Relaxed structures: Ca6ZrSe8

Hydrostatic pressure was applied to Ca6ZrSe8. The atoms and the lattice relaxed at each pressure.

Ca6ZrSe8 (Fm-3m), relaxed in vdW-DF3-opt1 (Quantum ESPRESSO):
{"group": "Fm-3m", "cell": {"a": 11.643}, "sites": [["Ca", "24d", 0, 0.25, 0.25], ["Se", "8c", 0.25, 0.25, 0.25], ["Se", "24e", 0, 0, 0.2341], ["Zr", "4a", 0, 0, 0]]}

Ca6ZrSe8 (Fm-3m), relaxed in LDA (VASP):
{"group": "Fm-3m", "cell": {"a": 11.5}, "sites": [["Ca", "24d", 0, 0.25, 0.25], ["Se", "8c", 0.25, 0.25, 0.25], ["Se", "24e", 0, 0, 0.2347], ["Zr", "4a", 0, 0, 0]]}

Ca6ZrSe8 (Fm-3m), relaxed in r2SCAN+D3(BJ)-ATM (our DFT code):
{"group": "Fm-3m", "cell": {"a": 11.712}, "sites": [["Ca", "24d", 0, 0.25, 0.25], ["Se", "8c", 0.25, 0.25, 0.25], ["Se", "24e", 0, 0, 0.2332], ["Zr", "4a", 0, 0, 0]]}

Ca6ZrSe8 (Fm-3m), relaxed in PBEsol0 (our DFT code):
{"group": "Fm-3m", "cell": {"a": 11.669}, "sites": [["Ca", "24d", 0, 0.25, 0.25], ["Se", "8c", 0.25, 0.25, 0.25], ["Se", "24e", 0, 0, 0.2319], ["Zr", "4a", 0, 0, 0]]}

Ca6ZrSe8 (Fm-3m), at 1 GPa, relaxed in r2SCAN (our DFT code):
{"group": "Fm-3m", "cell": {"a": 11.697}, "sites": [["Ca", "24d", 0, 0.25, 0.25], ["Se", "8c", 0.25, 0.25, 0.25], ["Se", "24e", 0, 0, 0.2334], ["Zr", "4a", 0, 0, 0]]}

Ca6ZrSe8 (Fm-3m), at 1 GPa, relaxed in PBEsol (our DFT code):
{"group": "Fm-3m", "cell": {"a": 11.563}, "sites": [["Ca", "24d", 0, 0.25, 0.25], ["Se", "8c", 0.25, 0.25, 0.25], ["Se", "24e", 0, 0, 0.2343], ["Zr", "4a", 0, 0, 0]]}

Ca6ZrSe8 (Fm-3m), at 1 GPa, relaxed in r2SCAN+D3(BJ)-ATM (our DFT code):
{"group": "Fm-3m", "cell": {"a": 11.634}, "sites": [["Ca", "24d", 0, 0.25, 0.25], ["Se", "8c", 0.25, 0.25, 0.25], ["Se", "24e", 0, 0, 0.2343], ["Zr", "4a", 0, 0, 0]]}

Ca6ZrSe8 (Fm-3m), at 1 GPa, relaxed in HSE06 (our DFT code):
{"group": "Fm-3m", "cell": {"a": 11.712}, "sites": [["Ca", "24d", 0, 0.25, 0.25], ["Se", "8c", 0.25, 0.25, 0.25], ["Se", "24e", 0, 0, 0.2323], ["Zr", "4a", 0, 0, 0]]}

Ca6ZrSe8 (Fm-3m), at 1 GPa, relaxed in PBEsol0 (our DFT code):
{"group": "Fm-3m", "cell": {"a": 11.59}, "sites": [["Ca", "24d", 0, 0.25, 0.25], ["Se", "8c", 0.25, 0.25, 0.25], ["Se", "24e", 0, 0, 0.2331], ["Zr", "4a", 0, 0, 0]]}

Ca6ZrSe8 (Fm-3m), at 1 GPa, relaxed in LDA (CP2K):
{"group": "Fm-3m", "cell": {"a": 11.455}, "sites": [["Ca", "24d", 0, 0.25, 0.25], ["Se", "8c", 0.25, 0.25, 0.25], ["Se", "24e", 0, 0, 0.2355], ["Zr", "4a", 0, 0, 0]]}

Ca6ZrSe8 (Fm-3m), at 2 GPa, relaxed in r2SCAN (our DFT code):
{"group": "Fm-3m", "cell": {"a": 11.622}, "sites": [["Ca", "24d", 0, 0.25, 0.25], ["Se", "8c", 0.25, 0.25, 0.25], ["Se", "24e", 0, 0, 0.2344], ["Zr", "4a", 0, 0, 0]]}

Ca6ZrSe8 (Fm-3m), at 2 GPa, relaxed in PBEsol (our DFT code):
{"group": "Fm-3m", "cell": {"a": 11.488}, "sites": [["Ca", "24d", 0, 0.25, 0.25], ["Se", "8c", 0.25, 0.25, 0.25], ["Se", "24e", 0, 0, 0.2355], ["Zr", "4a", 0, 0, 0]]}

Ca6ZrSe8 (Fm-3m), at 2 GPa, relaxed in r2SCAN+D3(BJ)-ATM (our DFT code):
{"group": "Fm-3m", "cell": {"a": 11.562}, "sites": [["Ca", "24d", 0, 0.25, 0.25], ["Se", "8c", 0.25, 0.25, 0.25], ["Se", "24e", 0, 0, 0.2354], ["Zr", "4a", 0, 0, 0]]}

Ca6ZrSe8 (Fm-3m), at 2 GPa, relaxed in HSE06 (our DFT code):
{"group": "Fm-3m", "cell": {"a": 11.635}, "sites": [["Ca", "24d", 0, 0.25, 0.25], ["Se", "8c", 0.25, 0.25, 0.25], ["Se", "24e", 0, 0, 0.2334], ["Zr", "4a", 0, 0, 0]]}

Ca6ZrSe8 (Fm-3m), at 2 GPa, relaxed in PBEsol0 (our DFT code):
{"group": "Fm-3m", "cell": {"a": 11.518}, "sites": [["Ca", "24d", 0, 0.25, 0.25], ["Se", "8c", 0.25, 0.25, 0.25], ["Se", "24e", 0, 0, 0.2342], ["Zr", "4a", 0, 0, 0]]}

Ca6ZrSe8 (Fm-3m), at 2 GPa, relaxed in LDA (CP2K):
{"group": "Fm-3m", "cell": {"a": 11.386}, "sites": [["Ca", "24d", 0, 0.25, 0.25], ["Se", "8c", 0.25, 0.25, 0.25], ["Se", "24e", 0, 0, 0.2367], ["Zr", "4a", 0, 0, 0]]}

Ca6ZrSe8 (Fm-3m), at 4 GPa, relaxed in r2SCAN (our DFT code):
{"group": "Fm-3m", "cell": {"a": 11.49}, "sites": [["Ca", "24d", 0, 0.25, 0.25], ["Se", "8c", 0.25, 0.25, 0.25], ["Se", "24e", 0, 0, 0.2364], ["Zr", "4a", 0, 0, 0]]}

Ca6ZrSe8 (Fm-3m), at 4 GPa, relaxed in PBEsol (our DFT code):
{"group": "Fm-3m", "cell": {"a": 11.356}, "sites": [["Ca", "24d", 0, 0.25, 0.25], ["Se", "8c", 0.25, 0.25, 0.25], ["Se", "24e", 0, 0, 0.2375], ["Zr", "4a", 0, 0, 0]]}

Ca6ZrSe8 (Fm-3m), at 4 GPa, relaxed in vdW-DF3-opt1 (Quantum ESPRESSO):
{"group": "Fm-3m", "cell": {"a": 11.363}, "sites": [["Ca", "24d", 0, 0.25, 0.25], ["Se", "8c", 0.25, 0.25, 0.25], ["Se", "24e", 0, 0, 0.2384], ["Zr", "4a", 0, 0, 0]]}

Ca6ZrSe8 (Fm-3m), at 4 GPa, relaxed in LDA (VASP):
{"group": "Fm-3m", "cell": {"a": 11.239}, "sites": [["Ca", "24d", 0, 0.25, 0.25], ["Se", "8c", 0.25, 0.25, 0.25], ["Se", "24e", 0, 0, 0.2388], ["Zr", "4a", 0, 0, 0]]}

Ca6ZrSe8 (Fm-3m), at 4 GPa, relaxed in r2SCAN+D3(BJ)-ATM (our DFT code):
{"group": "Fm-3m", "cell": {"a": 11.434}, "sites": [["Ca", "24d", 0, 0.25, 0.25], ["Se", "8c", 0.25, 0.25, 0.25], ["Se", "24e", 0, 0, 0.2373], ["Zr", "4a", 0, 0, 0]]}

Ca6ZrSe8 (Fm-3m), at 4 GPa, relaxed in HSE06 (our DFT code):
{"group": "Fm-3m", "cell": {"a": 11.498}, "sites": [["Ca", "24d", 0, 0.25, 0.25], ["Se", "8c", 0.25, 0.25, 0.25], ["Se", "24e", 0, 0, 0.2354], ["Zr", "4a", 0, 0, 0]]}

Ca6ZrSe8 (Fm-3m), at 4 GPa, relaxed in PBEsol0 (our DFT code):
{"group": "Fm-3m", "cell": {"a": 11.389}, "sites": [["Ca", "24d", 0, 0.25, 0.25], ["Se", "8c", 0.25, 0.25, 0.25], ["Se", "24e", 0, 0, 0.2362], ["Zr", "4a", 0, 0, 0]]}
